Relaxed structures: P-3m1 Sb2Te(0001) on Pm-3m Sr3BiN(100)

10 cells of Sb2Te(0001) on 6 of Sr3BiN(100), with [5-4-10] along [02-1]; the film is strained by +2.4% and −1.5% in the plane and −0.4% along its normal. The learned potential PET-MAD placed the film on the substrate, for up to three pairs of terminations. DFT then relaxed up to 6 Å on each side of the interface, with the rest of the substrate held and the rest of the film rigid, and the same atoms of each slab alone.

The interface (30 Bi, 30 N, 60 Sb, 90 Sr and 30 Te atoms), relaxed in r2SCAN+rVV10:
240
Lattice="-10.4183 5.2091 0 -10.4183 -10.4183 0 0 0 57.6" pbc="T T F"
Sr -13.582 -5.208 7.288
Sr -13.582 0.001 7.288
Sr -3.163 0.001 7.288
N -12.934 -7.825 7.377
Sr -10.713 -7.813 7.407
N -12.934 -2.616 7.377
Sr -10.713 -2.604 7.407
N -12.934 2.593 7.377
Sr -10.713 2.605 7.407
Bi -10.411 -5.212 9.733
Bi -10.411 -0.003 9.733
Bi -10.411 5.206 9.733
Sr -13.374 -7.815 9.814
Sr -13.374 -2.606 9.814
Sr -2.956 -2.606 9.814
Sr -18.017 -2.606 9.898
Sr -7.599 -2.606 9.898
Sr -7.599 2.603 9.898
Bi -15.666 -5.211 10.059
Bi -5.247 -5.211 10.059
Bi -5.247 -0.002 10.059
Sr -10.45 -7.814 12.319
Sr -10.45 -2.605 12.319
Sr -10.45 2.604 12.319
Sr -18.261 -5.209 12.426
Sr -13.001 -5.209 12.417
Sr -7.842 -5.209 12.426
N -18.232 -2.606 12.353
N -7.813 -2.606 12.353
Sr -13.001 0 12.417
Sr -7.842 0 12.426
Sr -2.582 0 12.417
N -7.813 2.603 12.353
Sr -15.61 -7.814 12.548
N -13.017 -7.816 12.488
Sr -15.61 -2.605 12.548
N -13.017 -2.607 12.488
Sr -5.191 -2.605 12.548
N -13.017 2.602 12.488
Sr -13.023 -7.814 15.036
Sr -7.814 -7.814 15.036
Bi -15.627 -5.209 15.036
Bi -10.418 -5.209 15.036
Bi -5.209 -5.209 15.036
Sr -13.023 -2.605 15.036
Sr -7.814 -2.605 15.036
Sr -2.605 -2.605 15.036
Bi -10.418 0 15.036
Bi -5.209 0 15.036
Bi 0 0 15.036
Sr -7.814 2.605 15.036
N -13.023 -7.814 17.641
Sr -10.418 -7.814 17.641
N -7.814 -7.814 17.641
Sr -18.232 -5.209 17.641
Sr -13.023 -5.209 17.641
Sr -7.814 -5.209 17.641
Sr -15.627 -2.605 17.641
N -13.023 -2.605 17.641
Sr -10.418 -2.605 17.641
N -7.814 -2.605 17.641
Sr -5.209 -2.605 17.641
N -2.605 -2.605 17.641
Sr -13.023 0 17.641
Sr -7.814 0 17.641
Sr -2.605 0 17.641
Sr -10.418 2.605 17.641
N -7.814 2.605 17.641
Sr -5.209 2.605 17.641
Sr -13.023 -7.814 20.245
Sr -7.814 -7.814 20.245
Bi -15.627 -5.209 20.245
Bi -10.418 -5.209 20.245
Bi -5.209 -5.209 20.245
Sr -13.023 -2.605 20.245
Sr -7.814 -2.605 20.245
Sr -2.605 -2.605 20.245
Bi -10.418 0 20.245
Bi -5.209 0 20.245
Bi 0 0 20.245
Sr -7.814 2.605 20.245
N -13.023 -7.814 22.85
Sr -10.418 -7.814 22.85
N -7.814 -7.814 22.85
Sr -18.232 -5.209 22.85
Sr -13.023 -5.209 22.85
Sr -7.814 -5.209 22.85
Sr -15.627 -2.605 22.85
N -13.023 -2.605 22.85
Sr -10.418 -2.605 22.85
N -7.814 -2.605 22.85
Sr -5.209 -2.605 22.85
N -2.605 -2.605 22.85
Sr -13.023 0 22.85
Sr -7.814 0 22.85
Sr -2.605 0 22.85
Sr -10.418 2.605 22.85
N -7.814 2.605 22.85
Sr -5.209 2.605 22.85
Sr -13.023 -7.814 25.454
Sr -7.814 -7.814 25.454
Bi -15.627 -5.209 25.454
Bi -10.418 -5.209 25.454
Bi -5.209 -5.209 25.454
Sr -13.023 -2.605 25.454
Sr -7.814 -2.605 25.454
Sr -2.605 -2.605 25.454
Bi -10.418 0 25.454
Bi -5.209 0 25.454
Bi 0 0 25.454
Sr -7.814 2.605 25.454
Sr -10.402 -7.834 27.919
Sr -10.424 -2.599 27.928
Sr -13.079 -5.21 28.042
Sr -7.791 -5.203 28.026
Sr -13.062 0.014 28.036
Sr -7.796 -0.006 28.007
Sr -10.409 2.621 27.964
N -13.006 -7.817 28.145
N -7.827 -7.797 28.062
Sr -18.205 -5.196 28.124
N -13.043 -2.602 28.117
N -7.824 -2.602 28.063
Sr -5.211 -2.609 28.149
Sr -2.61 -0.01 28.088
N -13.014 2.605 28.142
N -7.797 2.586 28.066
Sr -15.678 -2.603 28.185
Sr -5.21 2.586 28.162
Bi -10.481 -5.149 30.323
Bi -10.465 -0.028 30.336
Bi -10.408 5.192 30.426
Sr -12.861 -2.571 30.541
Sr -12.735 -7.787 30.588
Bi -5.211 -5.194 30.627
Sr -8.015 -2.569 30.571
Sr -7.993 2.519 30.589
Sr -12.825 2.603 30.63
Sr -8.177 -7.645 30.686
Bi -15.607 -5.282 30.738
Bi -5.245 -0.12 30.664
Sr -5.183 2.318 33.001
Sr -18.615 -5.377 33.092
N -18.164 -2.938 33.109
Sr -15.803 -2.512 33.061
Sr -5.65 -2.828 33.181
Sr -8.883 0.146 33.214
N -7.68 2.422 33.201
N -8.107 -2.407 33.335
Sr -9.927 -4.122 33.394
Sb -8.577 -6.923 34.433
Sb -7.325 2.331 35.249
Sb -13.204 -7.289 35.342
Sb -12.402 -3.097 35.439
Sb -8.1 -2.186 35.411
Sb -3.814 -1.051 35.43
Sb -11.433 1.149 35.39
Sb -10.437 -10.405 35.472
Sb -15.247 -0.095 35.469
Sb -16.362 -4.429 35.606
Sb -10.615 -7.762 36.543
Sb -9.959 -4.06 36.746
Sb -17.151 -1.864 36.746
Sb -9.032 0.508 36.773
Sb -5.554 -2.896 36.906
Sb -4.492 1.325 36.856
Sb -18.475 -5.823 36.986
Sb -13.945 -5.008 37.01
Sb -12.914 -0.719 37.007
Sb -11.975 3.458 37.088
Sb -7.49 -4.586 39.128
Sb -10.566 -1.489 39.114
Sb -6.414 -0.422 39.148
Sb -2.317 0.647 39.071
Sb -9.559 2.683 39.145
Sb -15.789 -6.681 39.167
Sb -11.61 -5.633 39.17
Sb -18.944 -3.565 39.159
Sb -14.75 -2.517 39.155
Sb -13.729 1.653 39.166
Sb -13.387 -7.391 40.658
Sb -9.22 -6.349 40.658
Sb -16.512 -4.265 40.658
Sb -12.345 -3.223 40.658
Sb -8.178 -2.181 40.658
Sb -4.011 -1.14 40.658
Sb -15.471 -0.098 40.658
Sb -11.303 0.944 40.658
Sb -7.136 1.986 40.658
Sb -10.261 5.111 40.658
Te -10.93 -8.054 43.199
Te -18.223 -5.971 43.199
Te -14.056 -4.929 43.199
Te -9.888 -3.887 43.199
Te -5.721 -2.845 43.199
Te -17.181 -1.804 43.199
Te -13.014 -0.762 43.199
Te -8.847 0.28 43.199
Te -4.679 1.322 43.199
Te -11.972 3.406 43.199
Sb -15.799 -6.675 44.881
Sb -11.632 -5.633 44.881
Sb -7.465 -4.591 44.881
Sb -18.925 -3.549 44.881
Sb -14.758 -2.508 44.881
Sb -10.59 -1.466 44.881
Sb -6.423 -0.424 44.881
Sb -2.256 0.618 44.881
Sb -13.716 1.66 44.881
Sb -9.548 2.702 44.881
Te -13.417 -7.417 46.802
Te -9.25 -6.375 46.802
Te -16.543 -4.292 46.802
Te -12.375 -3.25 46.802
Te -8.208 -2.208 46.802
Te -4.041 -1.166 46.802
Te -15.501 -0.124 46.802
Te -11.333 0.918 46.802
Te -7.166 1.959 46.802
Te -10.292 5.085 46.802
Sb -11.012 -8.142 48.765
Sb -18.305 -6.059 48.765
Sb -14.137 -5.017 48.765
Sb -9.97 -3.975 48.765
Sb -5.803 -2.933 48.765
Sb -17.263 -1.891 48.765
Sb -13.096 -0.849 48.765
Sb -8.928 0.192 48.765
Sb -4.761 1.234 48.765
Sb -12.054 3.318 48.765
Te -15.902 -6.779 50.427
Te -11.734 -5.737 50.427
Te -7.567 -4.695 50.427
Te -19.027 -3.654 50.427
Te -14.86 -2.612 50.427
Te -10.693 -1.57 50.427
Te -6.525 -0.528 50.427
Te -2.358 0.514 50.427
Te -13.818 1.556 50.427
Te -9.651 2.597 50.427

The strained slab of P-3m1 Sb2Te(0001) alone (60 Sb and 30 Te atoms), relaxed in r2SCAN+rVV10:
90
Lattice="-10.4183 5.2091 0 -10.4183 -10.4183 0 0 0 28.8" pbc="T T F"
Sb -13.342 -7.308 6.822
Sb -9.174 -6.266 6.823
Sb -20.634 -5.224 6.821
Sb -16.467 -4.183 6.822
Sb -12.299 -3.141 6.823
Sb -8.131 -2.098 6.822
Sb -3.964 -1.056 6.822
Sb -15.425 -0.015 6.823
Sb -11.257 1.027 6.822
Sb -7.089 2.069 6.822
Sb -10.928 -8.017 8.337
Sb -18.221 -5.934 8.337
Sb -14.053 -4.892 8.338
Sb -9.884 -3.849 8.337
Sb -5.717 -2.807 8.337
Sb -17.178 -1.766 8.337
Sb -13.011 -0.724 8.337
Sb -8.843 0.318 8.337
Sb -4.676 1.359 8.338
Sb -11.969 3.443 8.337
Sb -15.817 -6.668 10.664
Sb -11.649 -5.626 10.664
Sb -7.482 -4.584 10.664
Sb -18.942 -3.542 10.664
Sb -14.775 -2.501 10.664
Sb -10.608 -1.459 10.664
Sb -6.44 -0.417 10.664
Sb -2.273 0.625 10.664
Sb -13.733 1.667 10.664
Sb -9.566 2.709 10.664
Sb -13.407 -7.378 12.169
Sb -9.24 -6.336 12.169
Sb -16.533 -4.253 12.169
Sb -12.366 -3.211 12.169
Sb -8.198 -2.169 12.169
Sb -4.031 -1.127 12.169
Sb -15.491 -0.085 12.169
Sb -11.324 0.957 12.169
Sb -7.156 1.998 12.169
Sb -10.282 5.124 12.169
Te -10.951 -8.042 14.71
Te -18.243 -5.958 14.71
Te -14.076 -4.916 14.71
Te -9.909 -3.875 14.71
Te -5.741 -2.833 14.71
Te -17.201 -1.791 14.71
Te -13.034 -0.749 14.71
Te -8.867 0.293 14.71
Te -4.7 1.334 14.71
Te -11.992 3.418 14.71
Sb -15.82 -6.662 16.392
Sb -11.652 -5.621 16.392
Sb -7.485 -4.579 16.392
Sb -18.945 -3.537 16.392
Sb -14.778 -2.495 16.392
Sb -10.611 -1.453 16.392
Sb -6.443 -0.411 16.392
Sb -2.276 0.63 16.392
Sb -13.736 1.672 16.392
Sb -9.569 2.714 16.392
Te -13.438 -7.405 18.313
Te -9.27 -6.363 18.313
Te -16.563 -4.279 18.313
Te -12.396 -3.237 18.313
Te -8.228 -2.195 18.313
Te -4.061 -1.154 18.313
Te -15.521 -0.112 18.313
Te -11.354 0.93 18.313
Te -7.187 1.972 18.313
Te -10.312 5.097 18.313
Sb -11.032 -8.13 20.276
Sb -18.325 -6.046 20.276
Sb -14.158 -5.004 20.276
Sb -9.991 -3.962 20.276
Sb -5.823 -2.921 20.276
Sb -17.283 -1.879 20.276
Sb -13.116 -0.837 20.276
Sb -8.949 0.205 20.276
Sb -4.781 1.247 20.276
Sb -12.074 3.33 20.276
Te -15.922 -6.767 21.938
Te -11.755 -5.725 21.938
Te -7.588 -4.683 21.938
Te -19.048 -3.641 21.938
Te -14.88 -2.599 21.938
Te -10.713 -1.557 21.938
Te -6.546 -0.516 21.938
Te -2.378 0.526 21.938
Te -13.838 1.568 21.938
Te -9.671 2.61 21.938

The interface (30 Bi, 30 N, 60 Sb, 90 Sr and 30 Te atoms), relaxed in r2SCAN+rVV10:
240
Lattice="-10.4183 5.2091 0 -10.4183 -10.4183 0 0 0 57.6" pbc="T T F"
Sr -13.582 -5.208 7.03
Sr -13.582 0.001 7.03
Sr -3.163 0.001 7.03
N -12.934 -7.825 7.119
Sr -10.713 -7.813 7.149
N -12.934 -2.616 7.119
Sr -10.713 -2.604 7.149
N -12.934 2.593 7.119
Sr -10.713 2.605 7.149
Bi -10.411 -5.212 9.475
Bi -10.411 -0.003 9.475
Bi -10.411 5.206 9.475
Sr -13.374 -7.815 9.556
Sr -18.017 -2.606 9.64
Sr -13.374 -2.606 9.556
Sr -7.599 -2.606 9.64
Sr -2.956 -2.606 9.556
Sr -7.599 2.603 9.64
Bi -15.666 -5.211 9.801
Bi -5.247 -5.211 9.801
Bi -5.247 -0.002 9.801
Sr -10.45 -7.814 12.061
N -18.232 -2.606 12.095
Sr -10.45 -2.605 12.061
N -7.813 -2.606 12.095
Sr -10.45 2.604 12.061
N -7.813 2.603 12.095
N -13.017 -7.816 12.23
Sr -18.261 -5.209 12.168
Sr -13.001 -5.209 12.159
Sr -7.842 -5.209 12.168
N -13.017 -2.607 12.23
Sr -13.001 0 12.159
Sr -7.842 0 12.168
Sr -2.582 0 12.159
N -13.017 2.602 12.23
Sr -15.61 -7.814 12.29
Sr -15.61 -2.605 12.29
Sr -5.191 -2.605 12.29
Sr -13.023 -7.814 14.778
Sr -7.814 -7.814 14.778
Bi -15.627 -5.209 14.778
Bi -10.418 -5.209 14.778
Bi -5.209 -5.209 14.778
Sr -13.023 -2.605 14.778
Sr -7.814 -2.605 14.778
Sr -2.605 -2.605 14.778
Bi -10.418 0 14.778
Bi -5.209 0 14.778
Bi 0 0 14.778
Sr -7.814 2.605 14.778
N -13.023 -7.814 17.383
Sr -10.418 -7.814 17.383
N -7.814 -7.814 17.383
Sr -18.232 -5.209 17.383
Sr -13.023 -5.209 17.383
Sr -7.814 -5.209 17.383
Sr -15.627 -2.605 17.383
N -13.023 -2.605 17.383
Sr -10.418 -2.605 17.383
N -7.814 -2.605 17.383
Sr -5.209 -2.605 17.383
N -2.605 -2.605 17.383
Sr -13.023 0 17.383
Sr -7.814 0 17.383
Sr -2.605 0 17.383
Sr -10.418 2.605 17.383
N -7.814 2.605 17.383
Sr -5.209 2.605 17.383
Sr -13.023 -7.814 19.987
Sr -7.814 -7.814 19.987
Bi -15.627 -5.209 19.987
Bi -10.418 -5.209 19.987
Bi -5.209 -5.209 19.987
Sr -13.023 -2.605 19.987
Sr -7.814 -2.605 19.987
Sr -2.605 -2.605 19.987
Bi -10.418 0 19.987
Bi -5.209 0 19.987
Bi 0 0 19.987
Sr -7.814 2.605 19.987
N -13.023 -7.814 22.592
Sr -10.418 -7.814 22.592
N -7.814 -7.814 22.592
Sr -18.232 -5.209 22.592
Sr -13.023 -5.209 22.592
Sr -7.814 -5.209 22.592
Sr -15.627 -2.605 22.592
N -13.023 -2.605 22.592
Sr -10.418 -2.605 22.592
N -7.814 -2.605 22.592
Sr -5.209 -2.605 22.592
N -2.605 -2.605 22.592
Sr -13.023 0 22.592
Sr -7.814 0 22.592
Sr -2.605 0 22.592
Sr -10.418 2.605 22.592
N -7.814 2.605 22.592
Sr -5.209 2.605 22.592
Sr -13.023 -7.814 25.197
Sr -7.814 -7.814 25.197
Bi -15.627 -5.209 25.197
Bi -10.418 -5.209 25.197
Bi -5.209 -5.209 25.197
Sr -13.023 -2.605 25.197
Sr -7.814 -2.605 25.197
Sr -2.605 -2.605 25.197
Bi -10.418 0 25.197
Bi -5.209 0 25.197
Bi 0 0 25.197
Sr -7.814 2.605 25.197
Sr -10.418 -7.813 27.686
N -18.217 -2.61 27.725
Sr -10.426 -2.589 27.679
Sr -10.432 2.614 27.703
Sr -18.215 -5.204 27.759
Sr -13.05 -5.196 27.827
Sr -7.795 -5.221 27.781
N -7.816 -2.602 27.752
Sr -13.054 0.008 27.845
Sr -7.808 0.021 27.835
Sr -2.652 0.003 27.824
N -7.824 2.633 27.802
N -13.032 -7.813 27.876
Sr -15.629 -2.601 27.94
N -13.021 -2.591 27.898
Sr -5.24 -2.604 27.933
N -2.631 -2.591 27.898
Sr -5.237 2.614 27.953
Bi -10.438 -5.211 30.115
Bi -0.076 0.015 30.104
Bi -10.423 0.05 30.12
Sr -8.043 -7.88 30.326
Sr -12.8 -7.773 30.341
Sr -8.108 -2.667 30.303
Bi -15.596 -5.242 30.449
Sr -12.778 -2.585 30.411
Sr -12.844 2.6 30.391
Sr -8.121 2.744 30.399
Bi -5.233 -5.2 30.491
Bi -5.319 -0.003 30.554
N -18.297 -2.686 32.725
N -8.056 -2.586 32.818
Sr -8.45 0.065 32.93
Sr -5.504 2.633 32.867
Sr -8.557 -5.583 33.015
Sr -15.993 -2.688 32.99
Sr -5.696 -2.733 33.039
N -7.935 2.788 32.955
Sr -19.314 -4.915 33.101
Te -9.979 -2.655 33.508
Te -8.303 2.617 34.98
Te -12.533 1.447 35.413
Te -6.282 -4.927 35.516
Te -13.514 -2.727 35.516
Te -5.301 -0.581 35.536
Te -1.089 0.457 35.467
Te -14.566 -6.837 35.637
Te -10.5 -5.911 35.653
Te -17.625 -3.842 35.656
Sb -9.163 -1.449 35.944
Sb -10.825 3.261 36.951
Sb -17.052 -6.279 37.148
Sb -4.546 -2.963 37.181
Sb -11.697 -0.858 37.198
Sb -9.78 -8.278 37.279
Sb -12.822 -5.036 37.304
Sb -8.674 -3.996 37.283
Sb -3.611 1.086 37.275
Sb -15.874 -2.043 37.366
Te -2.713 -1.338 39.004
Te -12.128 -7.583 39.105
Te -15.274 -4.484 39.126
Te -11.067 -3.359 39.123
Te -6.89 -2.364 39.148
Te -10.038 0.8 39.123
Te -7.928 -6.594 39.179
Te -19.44 -5.515 39.155
Te -14.262 -0.212 39.171
Te -5.854 1.731 39.187
Sb -14.507 -6.841 41.081
Sb -10.34 -5.799 41.081
Sb -6.173 -4.757 41.081
Sb -17.633 -3.715 41.081
Sb -13.465 -2.673 41.081
Sb -9.298 -1.631 41.081
Sb -5.131 -0.59 41.081
Sb -0.963 0.452 41.081
Sb -12.423 1.494 41.081
Sb -8.256 2.536 41.081
Te -9.639 -8.224 42.764
Te -16.931 -6.141 42.764
Te -12.764 -5.099 42.764
Te -8.597 -4.057 42.764
Te -4.429 -3.015 42.764
Te -15.889 -1.973 42.764
Te -11.722 -0.931 42.764
Te -7.555 0.11 42.764
Te -3.387 1.152 42.764
Te -10.68 3.236 42.764
Sb -12.094 -7.557 45.309
Sb -7.926 -6.515 45.309
Sb -19.386 -5.473 45.309
Sb -15.219 -4.432 45.309
Sb -11.052 -3.39 45.309
Sb -6.884 -2.348 45.309
Sb -2.717 -1.306 45.309
Sb -14.177 -0.264 45.309
Sb -10.01 0.778 45.309
Sb -5.842 1.819 45.309
Sb -14.506 -6.845 46.808
Sb -10.339 -5.803 46.808
Sb -6.172 -4.762 46.808
Sb -17.632 -3.72 46.808
Sb -13.464 -2.678 46.808
Sb -9.297 -1.636 46.808
Sb -5.13 -0.594 46.808
Sb -0.963 0.448 46.808
Sb -12.423 1.489 46.808
Sb -8.255 2.531 46.808
Sb -9.618 -8.202 49.109
Sb -16.911 -6.118 49.109
Sb -12.744 -5.077 49.109
Sb -8.576 -4.035 49.109
Sb -4.409 -2.993 49.109
Sb -15.869 -1.951 49.109
Sb -11.702 -0.909 49.109
Sb -7.535 0.133 49.109
Sb -3.367 1.174 49.109
Sb -10.66 3.258 49.109
Sb -12.027 -7.486 50.615
Sb -7.86 -6.445 50.615
Sb -19.32 -5.403 50.615
Sb -15.153 -4.361 50.615
Sb -10.985 -3.319 50.615
Sb -6.818 -2.277 50.615
Sb -2.651 -1.236 50.615
Sb -14.111 -0.194 50.615
Sb -9.944 0.848 50.615
Sb -5.776 1.89 50.615

The strained slab of P-3m1 Sb2Te(0001) alone (60 Sb and 30 Te atoms), relaxed in r2SCAN+rVV10:
90
Lattice="-10.4183 5.2091 0 -10.4183 -10.4183 0 0 0 28.8" pbc="T T F"
Te -14.641 -6.877 6.85
Te -6.305 -4.793 6.85
Te -13.598 -2.709 6.85
Te -9.43 -1.667 6.848
Te -5.264 -0.626 6.849
Te -1.097 0.416 6.849
Te -12.556 1.458 6.848
Te -8.389 2.499 6.849
Te -10.473 -5.835 6.851
Te -17.767 -3.751 6.851
Sb -9.758 -8.261 8.506
Sb -17.051 -6.178 8.504
Sb -12.884 -5.135 8.504
Sb -8.716 -4.093 8.504
Sb -4.548 -3.052 8.505
Sb -16.009 -2.01 8.504
Sb -11.84 -0.967 8.504
Sb -7.674 0.074 8.505
Sb -3.507 1.115 8.504
Sb -10.799 3.199 8.504
Te -12.16 -7.527 10.465
Te -7.991 -6.484 10.464
Te -19.452 -5.443 10.465
Te -15.285 -4.401 10.464
Te -11.117 -3.359 10.464
Te -6.95 -2.317 10.465
Te -2.783 -1.276 10.464
Te -14.243 -0.234 10.464
Te -10.075 0.809 10.464
Te -5.908 1.85 10.465
Sb -14.547 -6.792 12.402
Sb -10.38 -5.75 12.402
Sb -6.213 -4.708 12.402
Sb -17.673 -3.667 12.402
Sb -13.505 -2.625 12.402
Sb -9.338 -1.583 12.402
Sb -5.171 -0.541 12.402
Sb -1.004 0.501 12.402
Sb -12.464 1.542 12.402
Sb -8.296 2.584 12.402
Te -9.679 -8.176 14.085
Te -16.971 -6.092 14.085
Te -12.804 -5.05 14.085
Te -8.637 -4.008 14.085
Te -4.47 -2.967 14.085
Te -15.93 -1.925 14.085
Te -11.762 -0.883 14.085
Te -7.595 0.159 14.085
Te -3.428 1.201 14.085
Te -10.72 3.284 14.085
Sb -12.134 -7.509 16.629
Sb -7.966 -6.467 16.629
Sb -19.427 -5.425 16.629
Sb -15.259 -4.383 16.629
Sb -11.092 -3.341 16.629
Sb -6.925 -2.3 16.629
Sb -2.757 -1.258 16.629
Sb -14.217 -0.216 16.629
Sb -10.05 0.826 16.629
Sb -5.883 1.868 16.629
Sb -14.546 -6.797 18.128
Sb -10.379 -5.755 18.128
Sb -6.212 -4.713 18.128
Sb -17.672 -3.671 18.128
Sb -13.505 -2.63 18.128
Sb -9.337 -1.588 18.128
Sb -5.17 -0.546 18.128
Sb -1.003 0.496 18.128
Sb -12.463 1.538 18.128
Sb -8.296 2.58 18.128
Sb -9.659 -8.154 20.429
Sb -16.951 -6.07 20.429
Sb -12.784 -5.028 20.429
Sb -8.617 -3.986 20.429
Sb -4.449 -2.945 20.429
Sb -15.909 -1.903 20.429
Sb -11.742 -0.861 20.429
Sb -7.575 0.181 20.429
Sb -3.408 1.223 20.429
Sb -10.7 3.306 20.429
Sb -12.068 -7.438 21.935
Sb -7.9 -6.396 21.935
Sb -19.36 -5.354 21.935
Sb -15.193 -4.313 21.935
Sb -11.026 -3.271 21.935
Sb -6.858 -2.229 21.935
Sb -2.691 -1.187 21.935
Sb -14.151 -0.145 21.935
Sb -9.984 0.897 21.935
Sb -5.817 1.938 21.935
